Relaxed surfaces of In2AuLi (Fm-3m)

Miller indices refer to the conventional cell with roughly a = 6.7 Å. A slab's termination, or an adsorbate's site, needn't be the most stable one. Unless it was free, the lattice is the bulk crystal's, which may come from another functional.

A (311) slab (14 Au, 28 In and 14 Li atoms), relaxed in r2SCAN+rVV10 with the first 22 atoms held:
56
Lattice="8.2512 0 0 2.7504 9.122 0 0 0 28.5591" pbc="T T F"
In 8.251 2.488 11.74
In 9.626 7.049 11.74
Au 5.501 3.317 12.248
Au 6.876 7.878 12.248
In 2.75 4.146 12.756
In 4.126 8.707 12.756
Li 6.876 0.415 13.264
Li 8.251 4.976 13.264
In 4.126 1.244 13.772
In 5.501 5.805 13.772
Au 1.375 2.073 14.28
Au 2.75 6.634 14.28
In 6.876 2.902 14.787
In 8.251 7.463 14.787
Li 4.126 3.732 15.295
Li 5.501 8.293 15.295
In 0 0 15.803
In 1.375 4.561 15.803
Au 5.501 0.829 16.311
Au 6.876 5.39 16.311
In 2.75 1.659 16.819
In 4.126 6.22 16.819
Li 2.718 4.082 7.456
Li 5.843 3.204 7.556
In 6.573 0.385 7.797
In 8.008 5.155 7.777
In 4.659 8.577 8.164
Au 3.847 1.417 8.492
In 0.715 2.25 8.525
Au 5.225 5.851 8.479
In 2.244 6.768 8.518
Li 7.193 7.799 9.198
In 4.024 3.794 9.882
Au 8.194 0.027 10.388
Au 9.545 4.56 10.378
Li 4.393 6.914 10.731
In 5.488 0.877 10.75
Li 2.58 1.047 10.756
In 6.843 5.358 10.751
Li 8.422 3.1 17.803
In 5.513 3.269 17.809
Li 9.359 6.354 17.828
In 6.909 7.911 17.808
Au 2.807 4.12 18.172
Au 4.207 8.709 18.181
In 6.978 0.352 18.677
Li 6.559 5.469 19.361
In 2.035 1.896 20.034
In 3.256 6.5 20.041
Au 7.155 2.729 20.067
Au 8.527 7.417 20.08
In 9.093 4.692 20.395
In 4.428 3.762 20.762
In 5.744 8.113 20.782
Li 5.158 0.943 21.003
Li 0.032 0.065 21.103

A (311) slab (7 Au, 14 In and 7 Li atoms), relaxed in r2SCAN+rVV10 with the first 10 atoms held:
28
Lattice="4.7638 0 0 -2.3819 7.8999 0 0 0 28.0513" pbc="T T F"
In 0 7.182 11.74
Au 0 4.309 12.248
In 0 1.436 12.756
Li 2.382 6.464 13.264
In 2.382 3.591 13.772
Au 2.382 0.718 14.28
In 0 5.745 14.787
Li 0 2.873 15.295
In 0 0 15.803
Au 2.382 5.027 16.311
Li 0 1.515 7.422
Li 0 4.642 7.414
In 2.382 6.298 7.864
Au 2.382 3.216 8.441
In 2.382 0.261 8.509
In 0 2.941 9.784
Au 0 0.038 10.34
In 2.382 5.045 10.677
Li 2.382 2.009 11.062
In 2.382 2.269 16.839
Li 0 7.385 17.644
In 0 4.423 17.738
Au 0 1.599 18.074
Li 2.382 4.624 19.452
Au 0 6.04 19.946
In 2.382 7.4 19.94
In 2.382 1.438 20.089
In 0 3.28 20.855

A (110) slab (7 Au, 14 In and 7 Li atoms), relaxed in r2SCAN+rVV10 with the first 12 atoms held:
28
Lattice="4.7638 0 0 0 6.7371 0 0 0 28.6315" pbc="T T F"
Au 0 0 11.934
In 2.382 1.684 11.934
Li 0 3.369 11.934
In 2.382 5.053 11.934
Li 2.382 0 14.316
In 0 1.684 14.316
Au 2.382 3.369 14.316
In 0 5.053 14.316
Au 0 0 16.698
In 2.382 1.684 16.698
Li 0 3.369 16.698
In 2.382 5.053 16.698
Li 0 3.369 6.408
In 2.382 1.644 6.979
In 2.382 5.093 6.979
Au 0 0 7.381
Li 2.382 0 9.513
In 0 1.784 9.475
In 0 4.953 9.475
Au 2.382 3.369 9.645
Au 2.382 3.369 18.987
Li 2.382 0 19.118
In 0 1.784 19.156
In 0 4.953 19.156
Au 0 0 21.25
In 2.382 1.644 21.653
In 2.382 5.093 21.653
Li 0 3.369 22.224

A (211) slab (8 Au, 16 In and 8 Li atoms), relaxed in r2SCAN+rVV10 with the first 16 atoms held:
32
Lattice="4.7638 0 0 0 11.6689 0 0 0 23.9664" pbc="T T F"
In 2.382 0.972 9.92
Au 2.382 3.89 9.92
In 2.382 6.807 9.92
Li 2.382 9.724 9.92
Au 0 0 11.296
In 0 2.917 11.296
Li 0 5.834 11.296
In 0 8.752 11.296
Li 2.382 1.945 12.671
In 2.382 4.862 12.671
Au 2.382 7.779 12.671
In 2.382 10.697 12.671
In 0 0.972 14.046
Au 0 3.89 14.046
In 0 6.807 14.046
Li 0 9.724 14.046
Li 0 0.918 6.551
In 2.382 8.65 6.96
Li 2.382 5.799 7.192
In 2.382 2.661 7.278
Au 2.382 11.434 7.518
In 0 4.473 8.339
In 0 10.313 8.367
Au 0 7.412 8.597
Au 2.382 0.368 15.369
In 2.382 3.307 15.627
In 2.382 9.135 15.599
Au 0 8.014 16.448
In 0 5.118 16.688
Li 0 1.98 16.774
In 0 10.798 17.007
Li 2.382 6.862 17.415

A (111) slab (8 Au, 16 In and 8 Li atoms), relaxed in r2SCAN+rVV10 with the first 14 atoms held:
32
Lattice="4.7638 0 0 0 8.2512 0 0 0 29.8986" pbc="T T F"
In 0 0 12.032
In 2.382 4.126 12.032
Au 0 2.75 13.004
Au 2.382 6.876 13.004
In 2.382 1.375 13.977
In 0 5.501 13.977
Li 0 0 14.949
Li 2.382 4.126 14.949
In 0 2.75 15.922
In 2.382 6.876 15.922
Au 2.382 1.375 16.894
Au 0 5.501 16.894
In 0 0 17.867
In 2.382 4.126 17.867
Li 0 2.837 7.187
In 0 5.624 7.868
In 2.382 1.31 7.983
Au 0 0.062 9.23
Au 2.382 4.054 9.232
In 2.382 6.839 9.637
In 0 2.777 10.055
Li 0 5.595 10.949
Li 2.382 1.252 10.973
Li 0 2.874 18.926
Li 2.382 6.782 18.949
In 2.382 1.348 19.844
In 0 5.538 20.262
Au 0 0.072 20.667
Au 2.382 4.063 20.669
In 0 2.816 21.915
In 2.382 6.753 22.031
Li 2.382 1.289 22.712
